Relaxed surfaces of YMgCu4 (Cmmm)

Miller indices refer to the conventional cell with roughly a = 5.0 Å, b = 9.2 Å, c = 4.2 Å. A slab's termination, or an adsorbate's site, needn't be the most stable one. Unless it was free, the lattice is the bulk crystal's, which may come from another functional.

A (010) slab (12 Cu, 3 Mg and 3 Y atoms), relaxed in r2SCAN with the first 6 atoms held:
18
Lattice="4.175 0 0 0 5.0264 0 0 0 27.2609" pbc="T T F"
Mg 2.088 0 12.191
Y 0 2.513 12.191
Cu 0 0 13.852
Cu 2.088 1.257 14.461
Cu 2.088 3.77 14.461
Cu 0 2.513 15.07
Mg 2.088 2.513 7.473
Y 0 0 7.956
Cu 0 2.513 9.303
Cu 2.088 1.26 9.884
Cu 2.088 3.767 9.884
Cu 0 0 10.645
Y 0 0 16.743
Mg 2.088 2.513 16.733
Cu 0 2.513 18.587
Cu 2.088 1.214 18.92
Cu 2.088 3.813 18.92
Cu 0 0 19.429

A (110) slab (16 Cu, 4 Mg and 4 Y atoms), relaxed in r2SCAN with the first 12 atoms held:
24
Lattice="4.175 0 0 0 5.1899 0 0 0 31.4968" pbc="T T F"
Y 0 2.434 12.048
Cu 2.088 5.029 12.048
Cu 0 5.105 13.442
Cu 2.088 1.056 14.247
Mg 2.088 3.651 14.247
Cu 0 2.197 15.051
Cu 2.088 2.273 16.446
Y 0 4.868 16.446
Cu 0 2.349 17.84
Mg 2.088 0.895 18.644
Cu 2.088 3.49 18.644
Cu 0 4.631 19.449
Cu 2.088 2.688 7.713
Y 0 5.064 7.768
Cu 0 2.583 9.055
Mg 2.088 1.216 9.843
Cu 2.088 3.834 9.853
Cu 0 4.971 10.651
Cu 2.088 4.589 20.849
Y 0 2.181 20.861
Cu 0 4.817 22.234
Cu 2.088 0.92 22.722
Mg 2.088 3.497 23.343
Cu 0 1.772 23.555

A (100) slab (40 Cu, 10 Mg and 10 Y atoms), relaxed in r2SCAN with the first 16 atoms held:
60
Lattice="8.3501 0 0 0 9.0816 0 0 0 27.866" pbc="T T F"
Cu 2.088 2.27 12.676
Cu 6.263 2.27 12.676
Cu 2.088 6.811 12.676
Cu 6.263 6.811 12.676
Mg 2.088 0 13.933
Mg 6.263 0 13.933
Cu 0 1.662 13.933
Cu 4.175 1.662 13.933
Y 0 4.541 13.933
Y 4.175 4.541 13.933
Cu 0 7.42 13.933
Cu 4.175 7.42 13.933
Cu 2.088 2.27 15.19
Cu 6.263 2.27 15.19
Cu 2.088 6.811 15.19
Cu 6.263 6.811 15.19
Mg 2.088 0 8.42
Cu 2.088 3.188 8.378
Cu 2.088 5.894 8.378
Mg 6.263 0 8.589
Y 4.459 4.541 8.903
Y 8.066 4.541 8.903
Cu 0.049 1.656 9.04
Cu 4.126 1.656 9.04
Cu 0.049 7.425 9.04
Cu 4.126 7.425 9.04
Cu 6.263 2.295 10.061
Cu 6.263 6.787 10.061
Cu 2.088 1.902 10.336
Cu 2.088 7.18 10.336
Mg 2.088 4.541 11.132
Y 4.233 0 11.371
Y 8.292 0 11.371
Cu 4.178 2.901 11.41
Cu 8.347 2.901 11.41
Cu 4.178 6.181 11.41
Cu 8.347 6.181 11.41
Mg 6.263 4.541 11.473
Mg 2.088 4.541 16.393
Y 0.058 0 16.495
Y 4.117 0 16.495
Cu 0.003 2.901 16.456
Cu 4.172 2.901 16.456
Cu 0.003 6.181 16.456
Cu 4.172 6.181 16.456
Mg 6.263 4.541 16.734
Cu 6.263 1.902 17.53
Cu 6.263 7.18 17.53
Cu 2.088 2.295 17.805
Cu 2.088 6.787 17.805
Cu 4.224 1.656 18.826
Cu 8.301 1.656 18.826
Cu 4.224 7.425 18.826
Cu 8.301 7.425 18.826
Y 0.284 4.541 18.963
Y 3.891 4.541 18.963
Mg 2.088 0 19.277
Mg 6.263 0 19.446
Cu 6.263 3.188 19.488
Cu 6.263 5.894 19.488

A (001) slab (16 Cu, 4 Mg and 4 Y atoms), relaxed in r2SCAN with the first 12 atoms held:
24
Lattice="5.0264 0 0 2.5132 4.5408 0 0 0 29.9127" pbc="T T F"
Mg 2.513 0 11.825
Cu 1.257 2.27 11.825
Cu 3.77 2.27 11.825
Y 0 0 13.913
Cu 2.513 1.662 13.913
Cu 5.026 2.879 13.913
Mg 2.513 0 16
Cu 1.257 2.27 16
Cu 3.77 2.27 16
Y 0 0 18.088
Cu 2.513 1.662 18.088
Cu 5.026 2.879 18.088
Mg 2.513 0 7.342
Cu 1.257 2.27 7.824
Cu 3.77 2.27 7.824
Y 0 0 9.609
Cu 2.513 1.558 9.763
Cu 5.026 2.983 9.763
Mg 2.513 0 20.143
Cu 1.257 2.27 20.164
Cu 3.77 2.27 20.164
Y 0 0 22.21
Cu 2.513 1.638 22.201
Cu 5.026 2.903 22.201

A (130) slab (20 Cu, 5 Mg and 5 Y atoms), relaxed in r2SCAN with the first 12 atoms held:
30
Lattice="4.175 0 0 0 8.8014 0 0 0 27.0962" pbc="T T F"
Mg 2.088 1.963 11.667
Cu 2.088 6.364 11.667
Cu 0 7.126 12.836
Y 0 4.116 12.963
Cu 2.088 8.517 12.963
Cu 0 1.106 13.09
Cu 2.088 1.868 14.26
Mg 2.088 6.269 14.26
Cu 0 2.631 15.43
Cu 2.088 4.021 15.556
Y 0 8.422 15.556
Cu 0 5.412 15.683
Cu 0 7.55 7.808
Y 0 4.136 8.012
Cu 2.088 0.035 8.073
Cu 0 1.277 8.111
Cu 2.088 2.265 8.944
Mg 2.088 6.427 8.929
Cu 0 2.777 10.356
Cu 2.088 4.252 10.358
Y 0 8.54 10.421
Cu 0 5.6 10.516
Mg 2.088 1.778 16.8
Cu 2.088 6.081 16.942
Cu 0 6.934 18.048
Cu 2.088 8.324 17.989
Y 0 3.908 18.115
Cu 0 0.823 18.284
Cu 2.088 1.849 19.228
Mg 2.088 6.222 19.594

A (221) slab (48 Cu, 12 Mg and 12 Y atoms), relaxed in r2SCAN:
72
Lattice="5.1899 0 0 -0.3218 18.8748 0 0 0 26.9733" pbc="T T F"
Y 0.247 0.216 7.973
Mg 3.713 16.038 8.302
Mg 1.371 6.785 8.45
Cu 2.718 4.277 8.568
Cu -0.036 13.772 8.578
Cu 2.659 1.842 8.692
Cu 4.702 11.35 8.714
Cu 1.142 16.024 8.84
Cu 2.423 18.221 8.932
Cu 4.012 6.351 8.971
Cu 4.619 8.726 8.985
Y 0.121 3.693 9.648
Y 2.568 13.238 9.687
Mg 1.348 10.171 10.164
Cu -0.179 17.515 10.314
Cu 2.754 7.972 10.409
Cu 1.381 0.811 10.608
Cu 2.454 5.532 10.607
Cu 4.931 15.047 10.6
Mg 3.974 0.867 10.689
Cu 3.895 10.238 10.707
Cu -0.075 12.453 10.829
Cu 2.563 3.028 10.923
Y 0.09 7.361 11.505
Y 2.416 16.806 11.462
Cu 2.544 11.733 12.16
Cu 0.277 2.298 12.306
Mg 3.99 4.52 12.527
Cu 2.504 9.251 12.48
Cu 3.762 13.919 12.458
Mg 1.158 14.001 12.545
Cu 1.387 4.517 12.563
Cu -0.139 18.684 12.572
Cu 2.569 6.727 12.793
Cu 4.904 16.194 12.799
Y -0.037 11.048 13.368
Y 2.793 1.679 13.605
Cu 0.187 6 14.181
Cu 2.72 15.407 14.174
Cu 1.369 8.21 14.41
Mg 3.956 8.207 14.447
Cu 2.573 12.917 14.401
Mg 1.276 17.6 14.428
Cu 0.252 3.476 14.493
Cu 3.862 17.683 14.515
Cu 2.479 10.429 14.667
Cu 0.212 0.994 14.813
Y 2.666 5.366 15.468
Y 0.018 14.796 15.511
Cu 2.83 0.274 16.144
Cu 0.193 9.699 16.051
Cu 4.051 2.489 16.266
Mg 3.971 11.86 16.284
Cu 0.302 7.195 16.366
Cu 1.375 11.916 16.365
Cu 2.693 16.555 16.374
Cu 0.002 4.755 16.564
Cu 2.613 14.087 16.659
Mg 1.408 2.556 16.809
Y 2.635 9.034 17.325
Y -0.134 18.364 17.286
Cu 3.326 4.001 17.988
Cu 3.933 6.375 18.002
Cu 0.011 13.38 18.042
Cu 1.292 15.578 18.133
Cu 3.244 1.377 18.259
Cu 0.097 10.885 18.281
Cu 0.038 8.45 18.405
Cu 2.47 17.83 18.395
Mg 1.385 5.942 18.523
Mg 3.911 15.563 18.671
Y 2.509 12.511 19

A (201) slab (40 Cu, 10 Mg and 10 Y atoms), relaxed in r2SCAN:
60
Lattice="6.6608 0 0 0.9393 13.2884 0 0 0 26.066" pbc="T T F"
Mg 0.704 0.629 7.554
Y 5.367 5.116 8.841
Y 5.944 11.619 8.827
Cu 2.901 0.211 8.881
Cu 5.167 1.327 8.858
Cu 0.403 2.866 8.882
Cu 1.686 5.08 8.894
Cu 3.193 6.97 8.873
Cu 5.641 8.029 8.91
Cu 1.006 9.335 8.871
Cu 2.219 11.678 8.865
Mg 2.99 2.796 9.453
Mg 3.517 9.471 9.558
Y 0.723 0.682 10.819
Cu 5.337 2.886 10.842
Cu 3.231 5.128 10.847
Cu 4.038 0.728 10.94
Cu 0.981 3.976 10.936
Y 1.188 7.308 10.864
Cu 4.483 7.342 10.918
Cu 5.851 9.497 10.884
Cu 1.475 10.604 10.921
Cu 3.713 11.805 10.876
Mg 5.616 5.244 12.024
Mg 6.113 11.895 11.998
Cu 5.295 1.026 13.029
Y 3.337 3.11 13.033
Cu 6.668 3.11 13.033
Cu 1.38 5.194 13.037
Cu 3.552 6.431 13.022
Cu 5.742 7.66 13.039
Y 3.807 9.754 13.033
Cu 7.137 9.754 13.033
Cu 1.872 11.848 13.027
Cu 4.062 13.077 13.044
Mg 1.058 0.976 14.042
Mg 1.501 7.613 14.068
Cu 5.694 2.244 15.13
Cu 2.637 5.492 15.126
Cu 6.139 8.904 15.145
Cu 3.131 12.166 15.148
Cu 3.444 1.091 15.219
Cu 1.338 3.334 15.224
Y 5.952 5.538 15.247
Cu 3.901 7.703 15.19
Cu 1.763 10.011 15.182
Y 6.426 12.2 15.202
Mg 4.097 10.037 16.508
Mg 3.685 3.423 16.613
Y 1.308 1.104 17.225
Cu 4.989 1.14 17.172
Cu 6.272 3.354 17.184
Cu 1.508 4.893 17.208
Cu 3.774 6.009 17.185
Cu 5.395 7.83 17.201
Y 1.671 7.889 17.239
Cu 6.608 10.173 17.195
Cu 1.973 11.479 17.156
Cu 4.421 12.538 17.193
Mg 5.971 5.591 18.512

A (131) slab (40 Cu, 10 Mg and 10 Y atoms), relaxed in r2SCAN:
60
Lattice="8.8014 0 0 -0.1898 9.8297 0 0 0 26.3144" pbc="T T F"
Cu 0.056 0.327 8.079
Mg 2.304 9.538 8.491
Mg 6.609 4.731 8.559
Cu 1.441 2.266 8.709
Cu 5.67 7.201 8.779
Cu 7.511 2.163 8.926
Cu 2.447 4.601 8.888
Y 0.04 7.184 8.926
Cu 6.508 9.593 8.86
Y 4.547 2.182 9.005
Cu 3.107 6.965 8.99
Cu 0.076 4.016 9.809
Cu 4.358 8.921 9.888
Y 0.223 0.68 10.868
Cu 6.68 3.33 10.895
Cu 1.509 5.789 10.861
Cu 2.198 8.213 10.894
Cu 6.004 0.859 10.959
Mg 2.269 3.236 10.997
Y 4.533 5.603 10.983
Cu 7.517 5.673 11.038
Mg 6.585 8.159 10.99
Cu 3.184 0.731 11.093
Cu 0.079 7.516 12.036
Cu 4.566 2.6 12.065
Cu 1.512 9.328 13.041
Y 0.181 4.375 13.131
Cu 6.009 4.391 13.09
Cu 2.438 1.899 13.157
Mg 6.838 1.899 13.157
Mg 2.343 6.814 13.157
Cu 6.743 6.814 13.157
Cu 7.477 9.237 13.224
Y 4.504 9.254 13.184
Cu 3.174 4.3 13.274
Cu 0.309 1.199 14.249
Cu 4.607 6.113 14.278
Cu 1.691 3.068 15.222
Mg 2.606 0.562 15.317
Mg 6.902 5.469 15.324
Y 0.153 8.025 15.331
Cu 5.97 7.956 15.276
Cu 6.996 0.468 15.419
Cu 7.672 2.939 15.355
Y 4.652 3.118 15.446
Cu 2.488 5.415 15.42
Cu 3.176 7.839 15.453
Cu 0.327 4.708 16.426
Cu 4.609 9.612 16.506
Y 0.328 1.616 17.309
Cu 1.578 6.663 17.325
Cu 6.166 1.635 17.388
Y 4.646 6.444 17.388
Cu 2.238 9.027 17.427
Cu 6.979 4.036 17.455
Cu 7.817 6.428 17.536
Cu 3.434 1.532 17.606
Mg 2.381 4.09 17.824
Mg 6.878 8.897 17.756
Cu 4.819 3.472 18.236
